Relaxed structures: P21/c As2S3(010) on Imma Zn2SnO4(010) [spinel (110)]

2 cells of As2S3(010) on 2 of Zn2SnO4(010), with [100] along [001]; the film is strained by +4.4% and +1.6% in the plane and −1.7% along its normal. The learned potential PET-MAD placed the film on the substrate, for up to three pairs of terminations. DFT then relaxed up to 6 Å on each side of the interface, with the rest of the substrate held and the rest of the film rigid, and the same atoms of each slab alone.

The interface (32 As, 128 O, 48 S, 32 Sn and 64 Zn atoms), relaxed in r2SCAN+rVV10:
304
Lattice="0 8.6596 0 -11.9688 0 0 0 0 56" pbc="T T F"
O -10.431 4.571 6.792
O -7.521 4.571 6.79
O -4.446 4.571 6.792
O -1.537 4.571 6.79
O -10.515 8.418 6.791
O -7.44 8.416 6.792
O -4.531 8.418 6.791
O -1.456 8.416 6.792
Zn -10.473 6.496 7.029
Zn -7.479 6.494 7.027
Zn -4.488 6.496 7.029
Zn -1.495 6.494 7.027
Zn -8.977 0.754 7.222
Zn -2.993 0.754 7.222
Zn -11.968 3.574 7.222
Zn -5.983 3.574 7.222
Sn -5.984 0.033 8.182
Sn 0 0.033 8.182
Sn -8.975 4.294 8.182
Sn -2.99 4.294 8.182
O -8.976 6.356 8.341
O -2.991 6.356 8.341
O -5.984 6.633 8.341
O 0.001 6.633 8.341
O -5.986 2.065 8.368
O -0.001 2.065 8.368
O -8.978 2.263 8.368
O -2.993 2.263 8.368
O -10.578 0.06 9.829
O -7.376 0.06 9.828
O -4.593 0.06 9.829
O -1.391 0.06 9.828
O -10.368 4.268 9.829
O -7.584 4.269 9.83
O -4.384 4.268 9.829
O -1.6 4.269 9.83
Zn -10.473 2.165 9.882
Zn -7.481 2.165 9.883
Zn -4.488 2.165 9.882
Zn -1.496 2.165 9.883
Zn -5.984 5.482 9.916
Zn 0 5.482 9.916
Zn -8.976 7.506 9.915
Zn -2.992 7.506 9.915
O -5.986 2.042 11.308
O -0.002 2.042 11.308
O -8.978 2.287 11.309
O -2.993 2.287 11.309
Sn -5.984 0 11.388
Sn 0 0 11.388
Sn -8.977 4.33 11.388
Sn -2.992 4.33 11.388
O -8.977 6.368 11.494
O -2.992 6.368 11.494
O -5.984 6.622 11.494
O 0 6.622 11.494
Zn -8.977 1.222 12.947
Zn -2.992 1.222 12.947
Zn -5.984 3.108 12.947
Zn 0 3.108 12.947
O -10.376 4.335 12.947
O -7.577 4.335 12.947
O -4.391 4.335 12.947
O -1.593 4.335 12.947
Zn -10.473 6.495 12.947
Zn -7.481 6.495 12.947
Zn -4.488 6.495 12.947
Zn -1.496 6.495 12.947
O -10.57 8.654 12.947
O -7.384 8.654 12.947
O -4.585 8.654 12.947
O -1.399 8.654 12.947
O -8.977 6.368 14.401
O -2.992 6.368 14.401
O -5.984 6.622 14.401
O 0 6.622 14.401
Sn -5.984 0 14.506
Sn 0 0 14.506
Sn -8.977 4.33 14.506
Sn -2.992 4.33 14.506
O -5.984 2.038 14.612
O 0 2.038 14.612
O -8.977 2.292 14.612
O -2.992 2.292 14.612
O -10.57 0.006 16.065
O -7.384 0.006 16.065
O -4.585 0.006 16.065
O -1.399 0.006 16.065
Zn -10.473 2.165 16.065
Zn -7.481 2.165 16.065
Zn -4.488 2.165 16.065
Zn -1.496 2.165 16.065
O -10.376 4.324 16.065
O -7.577 4.324 16.065
O -4.391 4.324 16.065
O -1.593 4.324 16.065
Zn -5.984 5.552 16.065
Zn 0 5.552 16.065
Zn -8.977 7.438 16.065
Zn -2.992 7.438 16.065
O -5.984 2.038 17.519
O 0 2.038 17.519
O -8.977 2.292 17.519
O -2.992 2.292 17.519
Sn -5.984 0 17.624
Sn 0 0 17.624
Sn -8.977 4.33 17.624
Sn -2.992 4.33 17.624
O -8.977 6.368 17.73
O -2.992 6.368 17.73
O -5.984 6.622 17.73
O 0 6.622 17.73
Zn -8.977 1.222 19.183
Zn -2.992 1.222 19.183
Zn -5.984 3.108 19.183
Zn 0 3.108 19.183
O -10.376 4.335 19.183
O -7.577 4.335 19.183
O -4.391 4.335 19.183
O -1.593 4.335 19.183
Zn -10.473 6.495 19.183
Zn -7.481 6.495 19.183
Zn -4.488 6.495 19.183
Zn -1.496 6.495 19.183
O -10.57 8.654 19.183
O -7.384 8.654 19.183
O -4.585 8.654 19.183
O -1.399 8.654 19.183
O -8.977 6.368 20.637
O -2.992 6.368 20.637
O -5.984 6.622 20.637
O 0 6.622 20.637
Sn -5.984 0 20.742
Sn 0 0 20.742
Sn -8.977 4.33 20.742
Sn -2.992 4.33 20.742
O -5.984 2.038 20.848
O 0 2.038 20.848
O -8.977 2.292 20.848
O -2.992 2.292 20.848
O -10.57 0.006 22.301
O -7.384 0.006 22.301
O -4.585 0.006 22.301
O -1.399 0.006 22.301
Zn -10.473 2.165 22.301
Zn -7.481 2.165 22.301
Zn -4.488 2.165 22.301
Zn -1.496 2.165 22.301
O -10.376 4.324 22.301
O -7.577 4.324 22.301
O -4.391 4.324 22.301
O -1.593 4.324 22.301
Zn -5.984 5.552 22.301
Zn 0 5.552 22.301
Zn -8.977 7.438 22.301
Zn -2.992 7.438 22.301
O -5.984 2.038 23.755
O 0 2.038 23.755
O -8.977 2.292 23.755
O -2.992 2.292 23.755
Sn -5.984 0 23.86
Sn 0 0 23.86
Sn -8.977 4.33 23.86
Sn -2.992 4.33 23.86
O -8.977 6.368 23.966
O -2.992 6.368 23.966
O -5.984 6.622 23.966
O 0 6.622 23.966
O -4.574 0.003 25.403
O -1.399 0 25.428
Zn -8.974 1.209 25.399
Zn -2.991 1.244 25.438
Zn -5.981 3.088 25.436
Zn 0 3.107 25.411
O -10.375 4.332 25.418
O -7.572 4.327 25.412
O -4.388 4.326 25.417
O -1.596 4.336 25.426
Zn -10.472 6.491 25.414
Zn -7.483 6.489 25.407
Zn -4.488 6.492 25.396
Zn -1.491 6.496 25.408
O -10.577 8.651 25.422
O -7.381 8.651 25.407
O -2.985 6.36 26.839
O -5.981 6.625 26.801
O -8.988 6.321 26.861
O -11.965 6.646 26.859
Sn -5.971 -0.001 26.959
Sn -0.005 0.026 26.987
Sn -8.962 4.281 26.967
Sn -3.004 4.324 26.978
O -5.953 2.025 27.102
O -0.017 2.057 27.079
O -8.958 2.261 27.051
O -2.981 2.304 27.12
Zn -9.012 7.456 28.444
Zn -2.963 7.47 28.425
Zn -10.444 2.119 28.539
O -10.354 4.318 28.549
O -7.549 4.338 28.526
O -4.41 4.446 28.52
Zn -11.905 5.535 28.455
Zn -6.03 5.619 28.479
O -7.385 8.531 28.494
O -10.59 8.649 28.547
O -4.552 8.576 28.494
Zn -7.436 2.041 28.578
Zn -1.457 2.295 28.594
O -1.62 4.505 28.587
O -1.391 8.616 28.569
Zn -4.459 2.084 28.673
O -11.949 2.024 29.916
O -8.93 2.284 29.862
O -2.937 2.509 29.935
O -5.988 1.733 29.95
Sn -0.082 0.074 30.141
Sn -8.892 4.215 30.053
Sn -3.116 4.484 30.072
O -11.629 6.691 30.145
Sn -5.944 8.425 30.072
O -9.052 6.224 30.193
O -5.969 6.5 30.176
O -2.762 6.517 30.311
As -10.355 6.545 31.436
S -9.513 0.035 31.578
S -4.305 0.042 32.016
As -2.811 6.96 32.118
S -4.299 4.056 32.222
S -0.999 8.334 32.4
S -9.386 3.835 32.524
As -11.265 2.431 32.738
As -2.681 2.467 32.819
S -6.801 2.007 33.264
S -7.002 6.16 33.277
S -0.891 3.845 33.557
As -9.023 0.006 33.883
As -5.428 0.67 34.148
As -5.191 5.026 34.424
As -8.628 5.175 34.468
S -10.197 6.746 34.576
S -10.531 1.514 34.681
S -3.56 1.959 34.837
S -3.805 6.485 34.973
S -7.279 1.997 36.899
S -7.279 6.327 36.899
S -0.752 1.997 37.046
S -0.752 6.327 37.046
As -5.692 3.513 37.62
As -5.692 7.843 37.62
As -2.32 3.518 37.718
As -2.32 7.848 37.718
S -10.019 0.14 37.848
S -10.019 4.469 37.848
S -4.035 2.303 38.707
S -4.035 6.633 38.707
As -8.305 1.355 38.844
As -8.305 5.685 38.844
As -11.674 1.347 38.94
As -11.674 5.676 38.94
S -6.738 4.162 39.516
S -6.738 8.492 39.516
S -1.291 4.16 39.664
S -1.291 8.49 39.664
S -9.735 4.139 41.614
S -9.735 8.469 41.614
S -4.272 4.139 41.773
S -4.272 8.469 41.773
As -11.308 2.614 42.347
As -11.308 6.944 42.347
As -2.71 2.612 42.45
As -2.71 6.942 42.45
S -6.98 1.678 42.585
S -6.98 6.008 42.585
S -0.994 3.829 43.434
S -0.994 8.159 43.434
As -8.698 0.449 43.558
As -8.698 4.779 43.558
As -5.327 0.448 43.667
As -5.327 4.778 43.667
S -10.257 1.972 44.241
S -10.257 6.302 44.241
S -3.738 1.964 44.392
S -3.738 6.294 44.392
S -7.231 2.023 46.429
S -7.231 6.353 46.429
S -0.697 2.001 46.521
S -0.697 6.331 46.521
As -5.628 3.543 47.149
As -5.628 7.872 47.149
As -2.262 3.544 47.181
As -2.262 7.874 47.181
S -9.955 0.154 47.418
S -9.955 4.484 47.418
S -3.975 2.326 48.188
S -3.975 6.656 48.188
As -11.665 1.378 48.443
As -8.239 1.386 48.366
As -11.665 5.708 48.443
As -8.239 5.716 48.366
S -6.661 4.195 49.059
S -1.262 4.176 49.123
S -6.661 8.525 49.059
S -1.262 8.506 49.123

The strained slab of P21/c As2S3(010) alone (32 As and 48 S atoms), relaxed in r2SCAN+rVV10:
80
Lattice="0 8.6596 0 -11.9688 0 0 0 0 30.24" pbc="T T F"
S -9.685 3.842 6.644
S -9.685 8.173 6.644
S -4.273 3.812 6.716
S -4.273 8.142 6.716
As -11.258 2.336 7.345
As -11.257 6.666 7.345
As -2.689 2.317 7.426
As -2.688 6.647 7.425
S -6.966 1.369 7.561
S -6.966 5.699 7.56
S -0.991 3.547 8.402
S -0.99 7.876 8.402
As -5.319 0.148 8.613
As -8.672 0.158 8.578
As -8.673 4.489 8.578
As -5.319 4.477 8.613
S -3.711 1.643 9.348
S -10.236 1.685 9.254
S -10.236 6.014 9.255
S -3.711 5.973 9.346
S -7.215 1.717 11.384
S -7.215 6.047 11.384
S -0.688 1.717 11.531
S -0.688 6.047 11.531
As -5.628 3.233 12.105
As -5.628 7.563 12.105
As -2.256 3.238 12.203
As -2.256 7.567 12.203
S -9.955 4.189 12.332
S -9.955 8.519 12.332
S -3.972 2.023 13.191
S -3.972 6.353 13.191
As -8.242 1.075 13.328
As -8.242 5.405 13.328
As -11.611 1.067 13.425
As -11.611 5.396 13.425
S -6.675 3.882 14
S -6.675 8.212 14
S -1.228 3.88 14.149
S -1.228 8.21 14.149
S -9.672 3.859 16.099
S -9.672 8.189 16.099
S -4.208 3.859 16.258
S -4.208 8.189 16.258
As -11.244 2.334 16.831
As -11.244 6.664 16.831
As -2.647 2.332 16.934
As -2.647 6.662 16.934
S -6.916 1.398 17.069
S -6.916 5.728 17.069
S -0.93 3.549 17.919
S -0.93 7.879 17.919
As -8.634 0.169 18.042
As -8.634 4.499 18.042
As -5.263 0.168 18.151
As -5.263 4.498 18.151
S -10.193 1.692 18.726
S -10.193 6.021 18.726
S -3.674 1.684 18.877
S -3.674 6.014 18.877
S -7.168 1.743 20.914
S -7.168 6.073 20.914
S -0.633 1.721 21.006
S -0.633 6.051 21.006
As -5.564 3.262 21.633
As -5.564 7.592 21.633
As -2.198 3.264 21.665
As -2.198 7.593 21.665
S -9.891 4.204 21.902
S -9.891 8.534 21.902
S -3.911 2.046 22.672
S -3.911 6.376 22.672
As -11.601 1.098 22.928
As -8.176 1.106 22.851
As -11.601 5.428 22.928
As -8.176 5.436 22.851
S -6.597 3.915 23.544
S -6.597 8.245 23.544
S -1.198 3.896 23.608
S -1.198 8.226 23.608

The interface (32 As, 128 O, 48 S, 32 Sn and 64 Zn atoms), relaxed in r2SCAN+rVV10:
304
Lattice="0 8.6596 0 -11.9688 0 0 0 0 56" pbc="T T F"
O -11.963 2.157 6.786
O -8.974 2.173 6.782
O -5.979 2.157 6.786
O -2.989 2.173 6.782
O -8.975 6.004 6.876
O -2.99 6.004 6.876
O -11.964 6.984 6.879
O -5.98 6.984 6.879
Sn -11.966 0.271 7.023
Sn -5.982 0.271 7.023
Sn -8.976 4.059 7.022
Sn -2.991 4.059 7.022
Zn -10.467 6.497 8.262
Zn -7.476 6.492 8.26
Zn -4.483 6.497 8.262
Zn -1.492 6.492 8.26
O -10.53 0.024 8.499
O -7.42 0.022 8.497
O -4.546 0.024 8.499
O -1.435 0.022 8.497
Zn -8.974 1.258 8.515
Zn -2.99 1.258 8.515
Zn -5.984 3.07 8.518
Zn 0.001 3.07 8.518
O -10.412 4.306 8.497
O -7.54 4.306 8.498
O -4.428 4.306 8.497
O -1.555 4.306 8.498
O -8.978 6.412 9.814
O -2.993 6.412 9.814
O -5.986 6.577 9.814
O -0.001 6.577 9.814
Sn -8.976 4.396 10.038
Sn -2.992 4.396 10.038
Sn -5.984 8.593 10.038
Sn 0 8.593 10.038
O -5.984 1.984 10.153
O 0 1.984 10.153
O -8.976 2.345 10.15
O -2.991 2.345 10.15
Zn -5.984 5.582 11.538
Zn 0.001 5.582 11.538
Zn -8.976 7.408 11.538
Zn -2.992 7.408 11.538
Zn -10.47 2.163 11.568
Zn -7.478 2.166 11.569
Zn -4.486 2.163 11.568
Zn -1.494 2.166 11.569
O -10.379 4.351 11.578
O -7.573 4.352 11.579
O -4.394 4.351 11.578
O -1.589 4.352 11.579
O -10.567 8.638 11.578
O -7.386 8.639 11.578
O -4.582 8.638 11.578
O -1.402 8.639 11.578
O -5.984 2.038 13.021
O 0 2.038 13.021
O -8.977 2.292 13.021
O -2.992 2.292 13.021
Sn -5.984 0 13.126
Sn 0 0 13.126
Sn -8.977 4.33 13.126
Sn -2.992 4.33 13.126
O -8.977 6.368 13.232
O -2.992 6.368 13.232
O -5.984 6.622 13.232
O 0 6.622 13.232
Zn -8.977 1.222 14.685
Zn -2.992 1.222 14.685
Zn -5.984 3.108 14.685
Zn 0 3.108 14.685
O -10.376 4.335 14.685
O -7.577 4.335 14.685
O -4.391 4.335 14.685
O -1.593 4.335 14.685
Zn -10.473 6.495 14.685
Zn -7.481 6.495 14.685
Zn -4.488 6.495 14.685
Zn -1.496 6.495 14.685
O -10.57 8.654 14.685
O -7.384 8.654 14.685
O -4.585 8.654 14.685
O -1.399 8.654 14.685
O -8.977 6.368 16.139
O -2.992 6.368 16.139
O -5.984 6.622 16.139
O 0 6.622 16.139
Sn -5.984 0 16.244
Sn 0 0 16.244
Sn -8.977 4.33 16.244
Sn -2.992 4.33 16.244
O -5.984 2.038 16.35
O 0 2.038 16.35
O -8.977 2.292 16.35
O -2.992 2.292 16.35
O -10.57 0.006 17.803
O -7.384 0.006 17.803
O -4.585 0.006 17.803
O -1.399 0.006 17.803
Zn -10.473 2.165 17.803
Zn -7.481 2.165 17.803
Zn -4.488 2.165 17.803
Zn -1.496 2.165 17.803
O -10.376 4.324 17.803
O -7.577 4.324 17.803
O -4.391 4.324 17.803
O -1.593 4.324 17.803
Zn -5.984 5.552 17.803
Zn 0 5.552 17.803
Zn -8.977 7.438 17.803
Zn -2.992 7.438 17.803
O -5.984 2.038 19.257
O 0 2.038 19.257
O -8.977 2.292 19.257
O -2.992 2.292 19.257
Sn -5.984 0 19.362
Sn 0 0 19.362
Sn -8.977 4.33 19.362
Sn -2.992 4.33 19.362
O -8.977 6.368 19.468
O -2.992 6.368 19.468
O -5.984 6.622 19.468
O 0 6.622 19.468
Zn -8.977 1.222 20.921
Zn -2.992 1.222 20.921
Zn -5.984 3.108 20.921
Zn 0 3.108 20.921
O -10.376 4.335 20.921
O -7.577 4.335 20.921
O -4.391 4.335 20.921
O -1.593 4.335 20.921
Zn -10.473 6.495 20.921
Zn -7.481 6.495 20.921
Zn -4.488 6.495 20.921
Zn -1.496 6.495 20.921
O -10.57 8.654 20.921
O -7.384 8.654 20.921
O -4.585 8.654 20.921
O -1.399 8.654 20.921
O -8.977 6.368 22.375
O -2.992 6.368 22.375
O -5.984 6.622 22.375
O 0 6.622 22.375
Sn -5.984 0 22.48
Sn 0 0 22.48
Sn -8.977 4.33 22.48
Sn -2.992 4.33 22.48
O -5.984 2.038 22.586
O 0 2.038 22.586
O -8.977 2.292 22.586
O -2.992 2.292 22.586
O -10.57 0.006 24.039
O -7.384 0.006 24.039
O -4.585 0.006 24.039
O -1.399 0.006 24.039
Zn -10.473 2.165 24.039
Zn -7.481 2.165 24.039
Zn -4.488 2.165 24.039
Zn -1.496 2.165 24.039
O -10.376 4.324 24.039
O -7.577 4.324 24.039
O -4.391 4.324 24.039
O -1.593 4.324 24.039
Zn -5.984 5.552 24.039
Zn 0 5.552 24.039
Zn -8.977 7.438 24.039
Zn -2.992 7.438 24.039
O -11.965 2.034 25.477
O -5.989 2.034 25.475
O -8.978 2.301 25.479
O -2.992 2.292 25.474
Sn -5.985 0.001 25.606
Sn 0 0.001 25.608
Sn -8.977 4.333 25.609
Sn -2.992 4.328 25.605
O -8.978 6.372 25.687
O -2.992 6.368 25.688
O -5.985 6.621 25.684
O 0.001 6.621 25.686
Zn -2.993 1.149 27.068
Zn -8.976 1.188 27.08
Zn -5.981 3.174 27.07
Zn -0.006 3.17 27.073
Zn -10.48 6.497 27.101
Zn -7.473 6.496 27.101
Zn -4.485 6.487 27.116
Zn -1.5 6.488 27.118
O -10.367 4.388 27.169
O -7.591 4.388 27.166
O -4.382 4.372 27.153
O -1.603 4.372 27.155
O -10.572 8.62 27.174
O -7.383 8.62 27.167
O -4.596 8.601 27.15
O -1.387 8.601 27.153
O -2.992 6.348 28.621
O -8.98 6.425 28.608
O -11.954 6.607 28.608
O -5.998 6.608 28.601
O -5.972 2.03 28.657
O -0.011 2.03 28.665
O -8.98 2.334 28.684
O -2.994 2.252 28.675
Sn -2.994 4.314 28.793
Sn -8.98 4.403 28.801
Sn -5.981 8.632 28.788
Sn -0.004 8.632 28.794
Zn -8.983 7.942 29.727
Zn -2.996 7.804 29.841
Zn -5.921 5.185 29.874
Zn -0.06 5.171 29.861
Zn -4.483 2.124 30.018
Zn -1.51 2.121 30.016
Zn -10.507 2.234 29.965
Zn -7.444 2.237 29.956
O -4.537 0.168 30.171
O -1.452 0.165 30.17
O -10.514 0.279 30.218
O -7.448 0.278 30.193
O -4.439 4.064 30.174
O -1.546 4.061 30.171
O -10.429 4.171 30.211
O -7.523 4.174 30.191
S -5.972 6.283 32.204
S -0.14 6.231 32.264
S -0.23 1.94 32.403
S -5.867 1.973 32.361
S -3.022 8.034 32.933
As -7.335 0.305 33.024
As -10.716 0.288 33.068
S -3.023 3.712 33.098
As -10.665 4.637 33.113
As -7.379 4.653 33.063
As -4.702 6.846 34.043
S -9.036 1.539 34.077
S -9.029 5.947 34.083
As -1.412 6.825 34.076
As -4.728 2.617 34.245
As -1.383 2.584 34.263
S -6.173 8.368 34.891
S -11.828 4.136 35.031
S -6.19 4.213 34.953
S -11.867 8.321 34.961
S -3.248 4.013 36.961
S -3.248 8.343 36.961
S -8.69 4.013 37.108
S -8.69 8.342 37.108
As -1.661 1.199 37.682
As -1.661 5.529 37.682
As -10.258 1.204 37.78
As -10.258 5.533 37.78
S -5.988 2.155 37.91
S -5.988 6.485 37.91
S -0.005 4.319 38.769
S -0.005 8.649 38.769
As -4.275 3.371 38.906
As -4.275 7.701 38.906
As -7.644 3.362 39.002
As -7.644 7.692 39.002
S -2.708 1.848 39.578
S -2.708 6.178 39.578
S -9.23 1.846 39.727
S -9.23 6.176 39.727
S -5.705 1.825 41.676
S -5.705 6.155 41.676
S -0.242 1.825 41.835
S -0.242 6.155 41.835
As -7.278 0.3 42.409
As -7.278 4.63 42.409
As -10.649 0.298 42.512
As -10.649 4.628 42.512
S -2.949 3.694 42.647
S -2.949 8.023 42.647
S -8.932 1.515 43.496
S -8.932 5.845 43.496
As -4.668 2.465 43.62
As -4.668 6.794 43.62
As -1.297 2.463 43.729
As -1.297 6.793 43.729
S -6.226 3.987 44.303
S -6.226 8.317 44.303
S -11.676 3.98 44.454
S -11.676 8.31 44.454
S -3.201 4.039 46.491
S -3.201 8.369 46.491
S -8.635 4.017 46.583
S -8.635 8.347 46.583
As -10.2 1.23 47.243
As -1.598 1.228 47.211
As -10.2 5.559 47.243
As -1.598 5.558 47.211
S -5.925 2.17 47.48
S -5.925 6.5 47.48
S -11.913 0.012 48.25
S -11.913 4.342 48.25
As -4.209 3.401 48.428
As -4.209 7.731 48.428
As -7.635 3.393 48.505
As -7.635 7.723 48.505
S -2.63 1.881 49.121
S -2.63 6.211 49.121
S -9.2 1.862 49.186
S -9.2 6.192 49.186
